Relaxed surfaces of MgSc4Cu4Zn (P4/m)

Miller indices refer to the conventional cell with roughly a = 7.2 Å, c = 3.2 Å. A slab's termination, or an adsorbate's site, needn't be the most stable one. Unless it was free, the lattice is the bulk crystal's, which may come from another functional.

A (130) slab (20 Cu, 5 Mg, 20 Sc and 5 Zn atoms), relaxed in r2SCAN:
50
Lattice="3.2632 0 0 0 22.8803 0 0 0 24.2976" pbc="T T F"
Sc 0 4.696 7.457
Sc 0 9.062 7.453
Zn 1.632 2.26 7.583
Cu 1.632 11.396 7.601
Mg 0 13.824 7.618
Sc 0 18.474 7.595
Sc 0 22.688 7.604
Cu 1.632 16.175 7.723
Cu 1.632 6.87 7.875
Cu 1.632 20.591 8.077
Cu 1.632 4.555 9.574
Sc 0 11.481 9.694
Cu 1.632 0.074 9.786
Zn 1.632 9.12 9.762
Sc 0 16.076 9.806
Cu 1.632 18.325 9.78
Sc 0 2.303 9.87
Cu 1.632 13.757 9.932
Sc 0 6.792 9.956
Mg 0 20.605 10.123
Cu 1.632 11.472 11.839
Cu 1.632 2.14 12.09
Mg 0 4.576 12.149
Sc 0 9.185 12.137
Sc 0 13.69 12.11
Zn 1.632 16.016 12.149
Cu 1.632 7.013 12.207
Sc 0 18.342 12.187
Sc 0 22.847 12.161
Cu 1.632 20.561 12.459
Mg 0 11.427 14.174
Sc 0 2.36 14.342
Sc 0 6.849 14.427
Cu 1.632 18.275 14.365
Zn 1.632 0.032 14.535
Cu 1.632 9.078 14.511
Cu 1.632 13.708 14.517
Sc 0 15.956 14.492
Sc 0 20.552 14.603
Cu 1.632 4.597 14.723
Cu 1.632 11.441 16.22
Cu 1.632 2.282 16.423
Cu 1.632 15.858 16.574
Zn 1.632 6.892 16.715
Sc 0 9.344 16.694
Sc 0 13.558 16.703
Mg 0 18.208 16.679
Cu 1.632 20.636 16.697
Sc 0 0.091 16.844
Sc 0 4.456 16.841

A (211) slab (20 Cu, 5 Mg, 20 Sc and 5 Zn atoms), relaxed in r2SCAN:
50
Lattice="7.9372 0 0 -2.6832 9.3672 0 0 0 24.2175" pbc="T T F"
Sc -1.438 7.516 7.423
Sc 3.958 0.022 7.459
Sc 6.562 1.928 7.453
Sc 1.274 3.9 7.475
Zn 1.336 1.041 7.556
Cu 3.838 2.784 7.764
Cu -1.332 4.767 7.766
Mg 3.834 5.74 7.754
Cu 1.249 6.704 7.78
Cu 3.807 8.472 7.777
Cu 5.284 1.075 9.615
Cu -0.223 8.461 9.563
Sc 7.841 0.021 9.807
Zn -0.004 2.882 9.793
Sc 5.223 3.811 9.759
Sc -0.005 5.733 9.841
Cu 5.426 6.695 9.779
Sc 2.625 1.862 9.898
Cu 2.463 4.535 9.851
Mg 2.498 7.654 9.975
Cu 1.092 1.009 12.034
Cu 3.911 3.048 11.991
Sc 3.881 5.754 11.995
Mg 3.912 0.079 12.109
Sc 6.468 1.899 12.1
Zn 6.539 4.763 12.109
Sc -1.326 7.627 12.118
Sc 1.26 3.772 12.222
Cu 1.231 6.478 12.226
Cu 4.049 8.517 12.183
Mg 2.643 1.871 14.243
Sc 2.517 7.663 14.319
Sc -0.016 0.137 14.411
Cu -0.284 2.83 14.438
Sc 5.147 3.793 14.376
Cu 2.678 4.99 14.366
Zn 5.145 6.643 14.424
Sc -0.081 5.714 14.459
Cu -0.143 8.45 14.603
Cu 5.365 1.065 14.655
Cu 1.335 1.053 16.44
Cu 3.893 2.822 16.437
Mg 1.307 3.786 16.463
Cu 6.474 4.759 16.451
Cu 1.303 6.741 16.454
Sc 3.868 5.625 16.742
Zn 3.806 8.484 16.662
Sc 3.867 0.137 16.758
Sc 6.58 2.009 16.794
Sc -1.42 7.598 16.764

A (120) slab (32 Cu, 8 Mg, 32 Sc and 8 Zn atoms), relaxed in r2SCAN:
80
Lattice="3.2632 0 0 0 32.3576 0 0 0 27.843" pbc="T T F"
Zn 1.632 27.195 7.611
Sc 0 13.916 7.824
Sc 0 29.762 7.842
Sc 0 1.855 8.306
Sc 0 18.163 8.35
Cu 1.632 31.937 8.424
Cu 1.632 15.953 8.457
Cu 1.632 4.065 8.872
Cu 1.632 20.331 8.995
Mg 0 6.427 9.105
Mg 0 22.625 9.15
Cu 1.632 25.06 9.368
Cu 1.632 8.692 9.545
Sc 0 10.996 9.585
Cu 1.632 13.231 9.796
Sc 0 27.221 9.823
Cu 1.632 29.491 9.956
Sc 0 15.491 10.503
Sc 0 31.645 10.486
Zn 1.632 1.616 10.576
Zn 1.632 17.815 10.591
Sc 0 3.905 10.963
Sc 0 20.105 11.076
Cu 1.632 6.123 11.372
Cu 1.632 22.306 11.496
Sc 0 8.417 11.6
Sc 0 24.574 11.559
Cu 1.632 10.635 11.786
Cu 1.632 26.732 12.042
Mg 0 12.914 12.201
Mg 0 29.112 12.353
Cu 1.632 15.33 12.74
Cu 1.632 31.479 12.724
Sc 0 1.32 12.961
Sc 0 17.521 13.004
Cu 1.632 3.578 13.16
Cu 1.632 19.759 13.317
Sc 0 5.785 13.567
Sc 0 21.962 13.693
Zn 1.632 24.289 13.864
Zn 1.632 8.068 13.979
Sc 0 10.395 14.15
Sc 0 26.573 14.276
Cu 1.632 12.598 14.526
Cu 1.632 28.78 14.683
Sc 0 14.837 14.839
Sc 0 31.038 14.882
Cu 1.632 0.879 15.119
Cu 1.632 17.027 15.103
Mg 0 3.246 15.49
Mg 0 19.443 15.642
Cu 1.632 5.625 15.802
Cu 1.632 21.723 16.057
Sc 0 23.941 16.243
Sc 0 7.784 16.284
Cu 1.632 10.051 16.347
Cu 1.632 26.235 16.471
Sc 0 12.253 16.767
Sc 0 28.452 16.88
Zn 1.632 14.543 17.253
Sc 0 16.866 17.34
Zn 1.632 30.741 17.267
Sc 0 0.712 17.357
Cu 1.632 2.866 17.887
Sc 0 5.137 18.02
Cu 1.632 19.127 18.047
Sc 0 21.362 18.258
Cu 1.632 23.666 18.298
Cu 1.632 7.298 18.475
Mg 0 9.732 18.693
Mg 0 25.931 18.738
Cu 1.632 12.027 18.848
Cu 1.632 28.293 18.971
Cu 1.632 0.421 19.419
Cu 1.632 16.405 19.386
Sc 0 14.195 19.493
Sc 0 30.503 19.537
Sc 0 2.596 20.001
Sc 0 18.442 20.019
Zn 1.632 5.162 20.232

A (100) slab (16 Cu, 4 Mg, 16 Sc and 4 Zn atoms), relaxed in r2SCAN:
40
Lattice="3.2632 0 0 0 14.4708 0 0 0 29.3708" pbc="T T F"
Mg 0 14.204 7.653
Cu 1.632 4.932 8.208
Cu 1.632 12.199 8.506
Sc 0 2.812 8.835
Sc 0 10.003 8.8
Cu 1.632 0.718 9.612
Cu 1.632 8.087 9.897
Sc 0 5.873 10.148
Sc 0 13.009 10.459
Zn 1.632 10.751 10.939
Zn 1.632 3.664 11.069
Sc 0 1.42 11.784
Sc 0 8.641 11.909
Cu 1.632 6.434 12.255
Cu 1.632 13.739 12.595
Sc 0 4.401 13.261
Sc 0 11.565 13.257
Cu 1.632 2.307 13.855
Cu 1.632 9.457 14.027
Mg 0 0.053 14.701
Mg 0 7.182 14.669
Cu 1.632 12.249 15.343
Cu 1.632 4.928 15.516
Sc 0 2.834 16.11
Sc 0 10.141 16.114
Cu 1.632 7.967 16.776
Cu 1.632 0.802 17.116
Sc 0 13.065 17.462
Sc 0 5.815 17.587
Zn 1.632 3.572 18.302
Zn 1.632 10.955 18.431
Sc 0 8.697 18.912
Sc 0 1.363 19.222
Cu 1.632 13.619 19.474
Cu 1.632 6.518 19.758
Sc 0 4.423 20.535
Sc 0 11.703 20.571
Cu 1.632 9.507 20.865
Cu 1.632 2.303 21.163
Mg 0 7.502 21.718
